Relaxed point defects in GeSb2Te4 (R-3m)

Each is one defect in a periodic cell, named by the atoms that it adds and removes. Nearby atoms may have rearranged, and its site needn't be the most stable one. Unless it was free, the lattice is the bulk crystal's, which may come from another functional.

Ge in place of one Sb atom (Ge17Sb31Te64, charge -1), relaxed in r2SCAN+rVV10:
112
Lattice="8.519 -4.9185 -13.7939 0 9.8369 -13.7939 8.519 4.9185 13.7939" pbc="T T T"
Ge 8.517 4.918 -27.58
Te 8.503 4.922 -22.103
Te 8.528 2.454 -19.27
Te 6.398 6.147 -19.272
Te 10.661 6.146 -19.269
Sb 8.532 -0.005 -17.519
Sb 6.394 3.678 -17.529
Sb 10.671 3.674 -17.532
Sb 4.275 7.365 -17.521
Sb 8.531 7.375 -17.528
Sb 12.788 7.366 -17.518
Te 8.516 -2.46 -15.489
Te 6.385 1.229 -15.495
Te 10.644 1.227 -15.494
Te 4.256 4.917 -15.494
Te 8.513 4.917 -15.504
Te 12.774 4.918 -15.495
Te 2.127 8.605 -15.489
Te 6.386 8.605 -15.494
Te 10.644 8.608 -15.495
Te 14.904 8.607 -15.49
Ge 6.382 -1.224 -13.785
Ge 10.651 -1.225 -13.786
Ge 4.296 2.48 -13.752
Ge 8.513 2.473 -13.778
Ge 12.737 2.481 -13.754
Ge 6.398 6.138 -13.781
Ge 10.624 6.141 -13.774
Ge 14.901 6.14 -13.788
Ge 4.263 9.837 -13.785
Ge 8.516 9.794 -13.753
Te 8.516 0.006 -12.085
Te 6.416 3.705 -12.072
Te 10.618 3.705 -12.071
Te 8.516 7.348 -12.072
Te 4.262 7.374 -12.086
Te 12.77 7.376 -12.086
Sb 4.282 4.93 -10.05
Sb 8.499 -2.44 -10.045
Sb 6.396 1.279 -10.046
Sb 10.602 1.28 -10.047
Ge 8.489 4.931 -10.028
Sb 12.708 4.932 -10.048
Sb 2.117 8.61 -10.048
Sb 6.386 8.577 -10.046
Sb 10.606 8.573 -10.049
Sb 14.879 8.613 -10.047
Te 8.501 2.543 -8.364
Te 6.44 6.109 -8.371
Te 10.562 6.114 -8.365
Te 6.378 -1.214 -8.307
Te 10.628 -1.215 -8.308
Te 4.255 2.472 -8.302
Te 12.748 2.47 -8.303
Te 2.126 6.148 -8.312
Te 14.881 6.151 -8.311
Te 4.25 9.829 -8.309
Te 8.5 9.826 -8.303
Te 12.755 9.832 -8.31
Te 4.272 -0.005 -5.471
Te 8.529 -0.002 -5.478
Te 12.786 -0.003 -5.47
Te 2.139 3.687 -5.47
Te 6.405 3.688 -5.466
Te 10.651 3.692 -5.467
Te 14.917 3.688 -5.471
Te 4.277 7.369 -5.481
Te 8.529 7.368 -5.467
Te 12.788 7.374 -5.48
Te 6.397 11.061 -5.469
Te 10.659 11.062 -5.472
Sb 2.147 1.221 -3.728
Sb 6.414 1.223 -3.725
Sb 10.653 1.225 -3.726
Sb 14.919 1.223 -3.729
Sb 4.283 4.913 -3.724
Sb 8.533 4.908 -3.7
Sb 12.782 4.915 -3.729
Sb 6.402 8.587 -3.724
Sb 10.663 8.587 -3.728
Sb 8.533 12.284 -3.729
Te 4.256 2.457 -1.699
Te 8.518 2.452 -1.693
Te 12.775 2.459 -1.702
Te 6.383 6.15 -1.692
Te 10.653 6.15 -1.693
Te 8.515 9.837 -1.701
Ge 12.767 0.003 0.007
Ge 6.385 3.688 0.017
Ge 10.648 3.69 0.015
Ge 8.516 7.38 0.016
Ge 10.647 11.058 0.008
Te 2.129 1.23 1.711
Te 6.387 1.233 1.71
Te 10.647 1.234 1.713
Te 14.905 1.232 1.709
Te 4.26 4.918 1.713
Te 8.518 4.922 1.716
Te 12.776 4.92 1.712
Te 6.389 8.606 1.712
Te 10.647 8.606 1.711
Te 8.516 12.294 1.709
Sb 4.235 2.468 3.745
Sb 8.496 2.46 3.74
Sb 12.76 2.468 3.745
Sb 6.36 6.163 3.741
Sb 10.636 6.162 3.742
Sb 8.497 9.849 3.744
Te 6.369 3.691 5.488
Te 10.633 3.691 5.489
Te 8.5 7.384 5.488
Te 8.528 4.916 8.321
